Relaxed structures from a DFT study of GaN (P63mc); wurtzite structure, under a constant hydrostatic tension of 2 GPa, in tension along [0001]

They can include metastable forms, forms that only their symmetry keeps from distorting, and reference structures, such as a clean host or a free molecule. Many lattices were held, and may come from another functional.

The crystal (GaN), relaxed in r2SCAN with its tensile strain held at 1% and its other strains free, under a hydrostatic tension of 2 GPa:
{"group": "P6_3mc", "cell": {"a": 3.193, "c": 5.262}, "sites": [["Ga", "2b", "1/3", "2/3", 0.001], ["N", "2b", "1/3", "2/3", 0.376]]}

The crystal (GaN), relaxed in r2SCAN with its tensile strain held at 2.5% and its other strains free, under a hydrostatic tension of 2 GPa:
{"group": "P6_3mc", "cell": {"a": 3.186, "c": 5.34}, "sites": [["Ga", "2b", "1/3", "2/3", 0.002], ["N", "2b", "1/3", "2/3", 0.375]]}

The crystal (GaN), relaxed in r2SCAN with its tensile strain held at 5% and its other strains free, under a hydrostatic tension of 2 GPa:
{"group": "P6_3mc", "cell": {"a": 3.175, "c": 5.471}, "sites": [["Ga", "2b", "1/3", "2/3", 0.0031], ["N", "2b", "1/3", "2/3", 0.3739]]}

The crystal (GaN), relaxed in r2SCAN with its tensile strain held at 7.5% and its other strains free, under a hydrostatic tension of 2 GPa:
{"group": "P6_3mc", "cell": {"a": 3.167, "c": 5.601}, "sites": [["Ga", "2b", "1/3", "2/3", 0.0036], ["N", "2b", "1/3", "2/3", 0.3734]]}

The crystal (GaN), relaxed in r2SCAN with its tensile strain held at 10% and its other strains free, under a hydrostatic tension of 2 GPa:
{"group": "P6_3mc", "cell": {"a": 3.163, "c": 5.731}, "sites": [["Ga", "2b", "1/3", "2/3", 0.0026], ["N", "2b", "1/3", "2/3", 0.3744]]}

The crystal (GaN), relaxed in r2SCAN with its tensile strain held at 15% and its other strains free, under a hydrostatic tension of 2 GPa:
{"group": "P6_3mc", "cell": {"a": 3.166, "c": 5.992}, "sites": [["Ga", "2b", "1/3", "2/3", 0.9948], ["N", "2b", "1/3", "2/3", 0.3822]]}

The crystal (GaN), relaxed in r2SCAN with its tensile strain held at 12.5% and its other strains free, under a hydrostatic tension of 2 GPa:
{"group": "P6_3mc", "cell": {"a": 3.162, "c": 5.861}, "sites": [["Ga", "2b", "1/3", "2/3", 0], ["N", "2b", "1/3", "2/3", 0.377]]}

The crystal (GaN), relaxed in r2SCAN with its tensile strain held at 14.37% and its other strains free, under a hydrostatic tension of 2 GPa:
{"group": "P6_3mc", "cell": {"a": 3.165, "c": 5.959}, "sites": [["Ga", "2b", "1/3", "2/3", 0.9965], ["N", "2b", "1/3", "2/3", 0.3805]]}

The crystal (GaN), relaxed in r2SCAN with its tensile strain held at 13.75% and its other strains free, under a hydrostatic tension of 2 GPa:
{"group": "P6_3mc", "cell": {"a": 3.163, "c": 5.926}, "sites": [["Ga", "2b", "1/3", "2/3", 0.9977], ["N", "2b", "1/3", "2/3", 0.3793]]}

The crystal (GaN), relaxed in r2SCAN with its tensile strain held at 13.19% and its other strains free, under a hydrostatic tension of 2 GPa:
{"group": "P6_3mc", "cell": {"a": 3.162, "c": 5.897}, "sites": [["Ga", "2b", "1/3", "2/3", 0.9989], ["N", "2b", "1/3", "2/3", 0.3781]]}

The crystal (GaN), relaxed in PBEsol with its tensile strain held at 1% and its other strains free, under a hydrostatic tension of 2 GPa:
{"group": "P6_3mc", "cell": {"a": 3.191, "c": 5.261}, "sites": [["Ga", "2b", "1/3", "2/3", 0.0011], ["N", "2b", "1/3", "2/3", 0.3759]]}

The crystal (GaN), relaxed in PBEsol with its tensile strain held at 2.5% and its other strains free, under a hydrostatic tension of 2 GPa:
{"group": "P6_3mc", "cell": {"a": 3.184, "c": 5.339}, "sites": [["Ga", "2b", "1/3", "2/3", 0.0022], ["N", "2b", "1/3", "2/3", 0.3748]]}

The crystal (GaN), relaxed in PBEsol with its tensile strain held at 5% and its other strains free, under a hydrostatic tension of 2 GPa:
{"group": "P6_3mc", "cell": {"a": 3.173, "c": 5.469}, "sites": [["Ga", "2b", "1/3", "2/3", 0.0034], ["N", "2b", "1/3", "2/3", 0.3736]]}

The crystal (GaN), relaxed in PBEsol with its tensile strain held at 7.5% and its other strains free, under a hydrostatic tension of 2 GPa:
{"group": "P6_3mc", "cell": {"a": 3.165, "c": 5.599}, "sites": [["Ga", "2b", "1/3", "2/3", 0.0039], ["N", "2b", "1/3", "2/3", 0.3731]]}

The crystal (GaN), relaxed in PBEsol with its tensile strain held at 10% and its other strains free, under a hydrostatic tension of 2 GPa:
{"group": "P6_3mc", "cell": {"a": 3.16, "c": 5.73}, "sites": [["Ga", "2b", "1/3", "2/3", 0.0032], ["N", "2b", "1/3", "2/3", 0.3738]]}

The crystal (GaN), relaxed in PBEsol with its tensile strain held at 15% and its other strains free, under a hydrostatic tension of 2 GPa:
{"group": "P6_3mc", "cell": {"a": 3.163, "c": 5.99}, "sites": [["Ga", "2b", "1/3", "2/3", 0.9966], ["N", "2b", "1/3", "2/3", 0.3804]]}

The crystal (GaN), relaxed in PBEsol with its tensile strain held at 17.5% and its other strains free, under a hydrostatic tension of 2 GPa:
{"group": "P6_3mc", "cell": {"a": 3.175, "c": 6.12}, "sites": [["Ga", "2b", "1/3", "2/3", 0.9875], ["N", "2b", "1/3", "2/3", 0.3895]]}

The crystal (GaN), relaxed in PBEsol with its tensile strain held at 12.5% and its other strains free, under a hydrostatic tension of 2 GPa:
{"group": "P6_3mc", "cell": {"a": 3.16, "c": 5.86}, "sites": [["Ga", "2b", "1/3", "2/3", 0.0006], ["N", "2b", "1/3", "2/3", 0.3764]]}

The crystal (GaN), relaxed in PBEsol with its tensile strain held at 13.35% and its other strains free, under a hydrostatic tension of 2 GPa:
{"group": "P6_3mc", "cell": {"a": 3.161, "c": 5.904}, "sites": [["Ga", "2b", "1/3", "2/3", 0.9994], ["N", "2b", "1/3", "2/3", 0.3776]]}

The crystal (GaN), relaxed in RPBE with its tensile strain held at 1% and its other strains free, under a hydrostatic tension of 2 GPa:
{"group": "P6_3mc", "cell": {"a": 3.254, "c": 5.361}, "sites": [["Ga", "2b", "1/3", "2/3", 0.0008], ["N", "2b", "1/3", "2/3", 0.3762]]}

The crystal (GaN), relaxed in RPBE with its tensile strain held at 2.5% and its other strains free, under a hydrostatic tension of 2 GPa:
{"group": "P6_3mc", "cell": {"a": 3.247, "c": 5.441}, "sites": [["Ga", "2b", "1/3", "2/3", 0.0017], ["N", "2b", "1/3", "2/3", 0.3753]]}

The crystal (GaN), relaxed in RPBE with its tensile strain held at 5% and its other strains free, under a hydrostatic tension of 2 GPa:
{"group": "P6_3mc", "cell": {"a": 3.238, "c": 5.574}, "sites": [["Ga", "2b", "1/3", "2/3", 0.0024], ["N", "2b", "1/3", "2/3", 0.3746]]}

The crystal (GaN), relaxed in RPBE with its tensile strain held at 7.5% and its other strains free, under a hydrostatic tension of 2 GPa:
{"group": "P6_3mc", "cell": {"a": 3.231, "c": 5.706}, "sites": [["Ga", "2b", "1/3", "2/3", 0.0024], ["N", "2b", "1/3", "2/3", 0.3746]]}

The crystal (GaN), relaxed in RPBE with its tensile strain held at 10% and its other strains free, under a hydrostatic tension of 2 GPa:
{"group": "P6_3mc", "cell": {"a": 3.228, "c": 5.839}, "sites": [["Ga", "2b", "1/3", "2/3", 0.0007], ["N", "2b", "1/3", "2/3", 0.3763]]}

The crystal (GaN), relaxed in RPBE with its tensile strain held at 15% and its other strains free, under a hydrostatic tension of 2 GPa:
{"group": "P6_3mc", "cell": {"a": 3.235, "c": 6.104}, "sites": [["Ga", "2b", "1/3", "2/3", 0.9898], ["N", "2b", "1/3", "2/3", 0.3872]]}

The crystal (GaN), relaxed in RPBE with its tensile strain held at 13.75% and its other strains free, under a hydrostatic tension of 2 GPa:
{"group": "P6_3mc", "cell": {"a": 3.231, "c": 6.038}, "sites": [["Ga", "2b", "1/3", "2/3", 0.9941], ["N", "2b", "1/3", "2/3", 0.3829]]}

The crystal (GaN), relaxed in RPBE with its tensile strain held at 13.13% and its other strains free, under a hydrostatic tension of 2 GPa:
{"group": "P6_3mc", "cell": {"a": 3.23, "c": 6.005}, "sites": [["Ga", "2b", "1/3", "2/3", 0.9954], ["N", "2b", "1/3", "2/3", 0.3816]]}

The crystal (GaN), relaxed in RPBE with its tensile strain held at 12.5% and its other strains free, under a hydrostatic tension of 2 GPa:
{"group": "P6_3mc", "cell": {"a": 3.23, "c": 5.972}, "sites": [["Ga", "2b", "1/3", "2/3", 0.9967], ["N", "2b", "1/3", "2/3", 0.3803]]}

The crystal (GaN), relaxed in RPBE with its tensile strain held at 11.63% and its other strains free, under a hydrostatic tension of 2 GPa:
{"group": "P6_3mc", "cell": {"a": 3.229, "c": 5.925}, "sites": [["Ga", "2b", "1/3", "2/3", 0.9983], ["N", "2b", "1/3", "2/3", 0.3787]]}
